Relaxed structures: I4/mmm CaO2(001) on P63mc ZnO(10-10)

5 cells of CaO2(001) on 3 of ZnO(10-10), with [100] along [1-210]; the film is strained by −1.3% and −4.6% in the plane and +3.0% along its normal. The learned potential PET-MAD placed the film on the substrate, for up to three pairs of terminations. DFT then relaxed up to 6 Å on each side of the interface, with the rest of the substrate held and the rest of the film rigid, and the same atoms of each slab alone.

The interface (30 Ca, 108 O and 48 Zn atoms), relaxed in r2SCAN+rVV10:
186
Lattice="3.232 0 0 0 15.6056 0 0 0 56" pbc="T T F"
O 1.613 3.217 7.384
O 1.613 8.418 7.384
O 1.613 13.62 7.384
Zn 1.609 5.027 7.707
Zn 1.609 10.229 7.707
Zn 1.609 15.431 7.707
Zn 3.229 2.608 8.186
Zn 3.229 7.809 8.186
Zn 3.229 13.011 8.186
O 3.225 0.644 8.312
O 3.225 5.846 8.312
O 3.225 11.047 8.312
O 3.231 3.235 10.142
O 3.231 8.436 10.142
O 3.231 13.638 10.142
Zn 3.231 5.194 10.215
Zn 3.231 10.396 10.215
Zn 3.231 15.598 10.215
O 1.615 0.644 11.091
Zn 1.615 2.624 11.059
O 1.615 5.846 11.091
Zn 1.615 7.826 11.059
O 1.615 11.048 11.091
Zn 1.615 13.028 11.059
Zn 1.616 0.002 12.945
O 1.616 3.228 12.945
Zn 1.616 5.204 12.945
O 1.616 8.43 12.945
Zn 1.616 10.406 12.945
O 1.616 13.632 12.945
O 0 0.627 13.878
Zn 0 2.603 13.878
O 0 5.829 13.878
Zn 0 7.805 13.878
O 0 11.031 13.878
Zn 0 13.007 13.878
Zn 0 0.002 15.744
O 0 3.228 15.744
Zn 0 5.204 15.744
O 0 8.43 15.744
Zn 0 10.406 15.744
O 0 13.632 15.744
O 1.616 0.627 16.677
Zn 1.616 2.603 16.677
O 1.616 5.829 16.677
Zn 1.616 7.805 16.677
O 1.616 11.031 16.677
Zn 1.616 13.007 16.677
Zn 1.616 0.002 18.543
O 1.616 3.228 18.543
Zn 1.616 5.204 18.543
O 1.616 8.43 18.543
Zn 1.616 10.406 18.543
O 1.616 13.632 18.543
O 0 0.627 19.476
Zn 0 2.603 19.476
O 0 5.829 19.476
Zn 0 7.805 19.476
O 0 11.031 19.476
Zn 0 13.007 19.476
Zn 0 0.002 21.342
O 0 3.228 21.342
Zn 0 5.204 21.342
O 0 8.43 21.342
Zn 0 10.406 21.342
O 0 13.632 21.342
O 1.616 0.627 22.275
Zn 1.616 2.603 22.275
O 1.616 5.829 22.275
Zn 1.616 7.805 22.275
O 1.616 11.031 22.275
Zn 1.616 13.007 22.275
O 1.623 3.249 24.097
Zn 1.616 5.218 24.145
O 1.616 8.479 24.135
Zn 1.615 10.466 24.166
O 1.619 13.604 24.162
Zn 1.616 15.581 24.161
Zn 0.007 2.527 24.925
O 3.232 5.889 25.032
Zn 0 7.85 25.029
O 0 0.581 25.098
O 3.231 11.042 25.117
Zn 0.003 13.022 25.124
O 0.02 3.295 26.712
Zn 3.229 5.233 26.902
O 0.002 8.385 26.972
Zn 3.226 10.381 27.019
O 0.009 13.689 27.015
Zn 3.229 0.083 27.095
Zn 1.637 2.661 27.54
Zn 1.618 7.611 27.693
O 1.609 11.012 27.849
Zn 1.627 12.918 27.791
O 1.612 0.796 27.886
O 1.612 5.722 27.851
O 3.209 3.137 29.299
O 3.212 12.635 29.704
O 3.207 9.209 29.84
O 3.204 6.428 30.032
O 3.197 15.43 30.073
Ca 1.588 4.785 30.158
Ca 1.59 10.879 30.206
Ca 1.582 1.463 30.282
O 3.194 3.127 30.815
Ca 1.583 14.047 31.036
Ca 1.589 7.803 31.075
O 3.198 12.397 31.203
O 3.205 9.45 31.335
O 3.206 0.124 31.545
O 3.21 6.114 31.502
O 1.588 1.605 33.392
O 1.588 4.67 33.392
O 1.588 7.846 33.408
O 1.589 10.954 33.394
O 1.589 14.011 33.405
Ca 3.204 0.047 34.066
Ca 3.204 6.22 34.082
Ca 3.204 3.138 34.21
Ca 3.204 9.401 34.164
Ca 3.204 12.479 34.232
O 1.588 1.574 34.899
O 1.588 4.695 34.899
O 1.588 7.816 34.899
O 1.588 10.938 34.899
O 1.588 14.059 34.899
O 3.204 0.013 36.801
O 3.204 3.135 36.801
O 3.204 6.256 36.801
O 3.204 9.377 36.801
O 3.204 12.498 36.801
Ca 1.588 1.575 37.557
Ca 1.588 4.696 37.557
Ca 1.588 7.817 37.557
Ca 1.588 10.938 37.557
Ca 1.588 14.059 37.557
O 3.204 0.014 38.315
O 3.204 3.135 38.315
O 3.204 6.256 38.315
O 3.204 9.377 38.315
O 3.204 12.498 38.315
O 1.588 1.574 40.217
O 1.588 4.695 40.217
O 1.588 7.816 40.217
O 1.588 10.937 40.217
O 1.588 14.059 40.217
Ca 3.204 0.014 40.973
Ca 3.204 3.135 40.973
Ca 3.204 6.256 40.973
Ca 3.204 9.377 40.973
Ca 3.204 12.499 40.973
O 1.588 1.574 41.731
O 1.588 4.695 41.731
O 1.588 7.816 41.731
O 1.588 10.938 41.731
O 1.588 14.059 41.731
O 3.204 0.013 43.633
O 3.204 3.135 43.633
O 3.204 6.256 43.633
O 3.204 9.377 43.633
O 3.204 12.498 43.633
Ca 1.585 1.576 44.373
Ca 1.585 4.697 44.373
Ca 1.585 7.818 44.373
Ca 1.585 10.939 44.373
Ca 1.585 14.06 44.373
O 3.202 0.018 45.14
O 3.202 3.139 45.14
O 3.202 6.26 45.14
O 3.202 9.381 45.14
O 3.202 12.502 45.14
O 1.59 1.562 47.073
O 1.59 4.683 47.073
O 1.59 7.804 47.073
O 1.59 10.925 47.073
O 1.59 14.046 47.073
Ca 3.207 0.003 47.773
Ca 3.207 3.124 47.773
Ca 3.207 6.245 47.773
Ca 3.207 9.366 47.773
Ca 3.207 12.487 47.773
O 1.592 1.562 48.589
O 1.592 4.684 48.589
O 1.592 7.805 48.589
O 1.592 10.926 48.589
O 1.592 14.047 48.589

The strained slab of I4/mmm CaO2(001) alone (30 Ca and 60 O atoms), relaxed in r2SCAN+rVV10:
90
Lattice="3.232 0 0 0 15.6056 0 0 0 32" pbc="T T F"
O 3.205 0.014 6.707
O 3.205 3.135 6.707
O 3.205 6.256 6.707
O 3.205 9.377 6.707
O 3.205 12.498 6.707
Ca 1.589 1.574 7.509
Ca 1.589 4.695 7.509
Ca 1.589 7.816 7.509
Ca 1.589 10.937 7.509
Ca 1.589 14.058 7.509
O 3.205 0.013 8.217
O 3.205 3.134 8.217
O 3.205 6.255 8.217
O 3.205 9.376 8.217
O 3.205 12.497 8.217
O 1.588 1.58 10.133
O 1.588 4.701 10.133
O 1.588 7.823 10.133
O 1.588 10.944 10.133
O 1.588 14.065 10.133
Ca 3.204 0.019 10.872
Ca 3.204 3.14 10.872
Ca 3.204 6.261 10.872
Ca 3.204 9.383 10.872
Ca 3.204 12.504 10.872
O 1.589 1.579 11.633
O 1.589 4.7 11.633
O 1.589 7.821 11.633
O 1.589 10.942 11.633
O 1.589 14.064 11.633
O 3.204 0.018 13.535
O 3.204 3.139 13.535
O 3.204 6.26 13.535
O 3.204 9.382 13.535
O 3.204 12.503 13.535
Ca 1.588 1.579 14.291
Ca 1.588 4.7 14.291
Ca 1.588 7.822 14.291
Ca 1.588 10.943 14.291
Ca 1.588 14.064 14.291
O 3.205 0.018 15.049
O 3.205 3.14 15.049
O 3.205 6.261 15.049
O 3.205 9.382 15.049
O 3.205 12.503 15.049
O 1.588 1.579 16.951
O 1.588 4.7 16.951
O 1.588 7.821 16.951
O 1.588 10.942 16.951
O 1.588 14.063 16.951
Ca 3.204 0.019 17.707
Ca 3.204 3.14 17.707
Ca 3.204 6.261 17.707
Ca 3.204 9.382 17.707
Ca 3.204 12.503 17.707
O 1.589 1.579 18.465
O 1.589 4.7 18.465
O 1.589 7.821 18.465
O 1.589 10.942 18.465
O 1.589 14.064 18.465
O 3.204 0.018 20.367
O 3.204 3.139 20.367
O 3.204 6.26 20.367
O 3.204 9.382 20.367
O 3.204 12.503 20.367
Ca 1.586 1.58 21.107
Ca 1.586 4.702 21.107
Ca 1.586 7.823 21.107
Ca 1.586 10.944 21.107
Ca 1.586 14.065 21.107
O 3.202 0.022 21.875
O 3.202 3.144 21.875
O 3.202 6.265 21.875
O 3.202 9.386 21.875
O 3.202 12.507 21.875
O 1.59 1.567 23.808
O 1.59 4.688 23.808
O 1.59 7.809 23.808
O 1.59 10.93 23.808
O 1.59 14.051 23.808
Ca 3.207 0.007 24.507
Ca 3.207 3.128 24.507
Ca 3.207 6.25 24.507
Ca 3.207 9.371 24.507
Ca 3.207 12.492 24.507
O 1.593 1.567 25.323
O 1.593 4.688 25.323
O 1.593 7.809 25.323
O 1.593 10.93 25.323
O 1.593 14.052 25.323
